Crystal record: Mg2LaHgP3 (P63/mmc)

This crystal was derived from Mg2LaZnP3 (P63/mmc; itself a constructed crystal) by replacing Zn by Hg.

Method
We optimised the atoms and lattice with plane-wave r2SCAN in our DFT code, keeping the symmetry. For comparison we relaxed it with the hybrid HSE06 (our DFT code) and PBEsol (our DFT code).

Computing times, on virtual CPUs of a shared AMD EPYC server
Method | k-points | One run
r2SCAN (our DFT code) | 9×9×2 | 77 s on 1 CPU
PBEsol (our DFT code) | 9×9×2 | 43 s on 1 CPU
r2SCAN+SOC (our DFT code) | 9×9×2 | 80 s on 2 CPUs
HSE06 (our DFT code) | 9×9×2 | 67 s on 8 CPUs
CAM-B3LYP (our DFT code) | 4×4×1 | 82 s on 1 CPU
One run is the wall time to compute the 14-atom cell from scratch, at fixed geometry with those k-points, plus any analysis of its bands, orbitals and charges, which differs between methods. Semilocal runs correct the energies, forces and stresses of CAM-B3LYP (our DFT code) for a coarse k-mesh, and a single run's time leaves them out.

Spin-orbit coupling is left out of the properties listed below, though the crystal holds Hg. The formation energy's elemental references include orthorhombic P.

Structure
data_Mg2LaHgP3
_symmetry_space_group_name_H-M 'P63/mmc'
_symmetry_Int_Tables_number 194
_cell_length_a 4.27
_cell_length_b 4.27
_cell_length_c 21.366
_cell_angle_alpha 90
_cell_angle_beta 90
_cell_angle_gamma 120
loop_
_atom_site_label
_atom_site_fract_x
_atom_site_fract_y
_atom_site_fract_z
Mg1 0.6667 0.3333 0.1304
P1 0.6667 0.3333 0.25
P2 0.3333 0.6667 0.0815
Hg1 0.3333 0.6667 0.25
La1 0 0 0

Stability
At 0 K, r2SCAN finds no imaginary vibration at the zone centre, though PBEsol in the program VASP finds a vibration that is very soft or unstable.

Properties
Band gap (eV): r2SCAN gives 0.00, HSE06 gives 0.46, PBEsol gives 0.00
Formation energy (eV/atom): r2SCAN gives −0.876, HSE06 gives −0.858, PBEsol gives −0.739
Volume per atom (Å³): r2SCAN gives 24.09, HSE06 gives 23.96, PBEsol gives 23.49
Bulk modulus (GPa): HSE06 gives 66, PBEsol gives 64

It has no band gap in r2SCAN. CAM-B3LYP typically makes a semiconductor's gap 2.5 eV too wide. The hybrid CAM-B3LYP in our DFT code disagrees on the band gap, giving 2.94 eV. The hybrid CAM-B3LYP in the program VASP has no result, as it failed a test of convergence.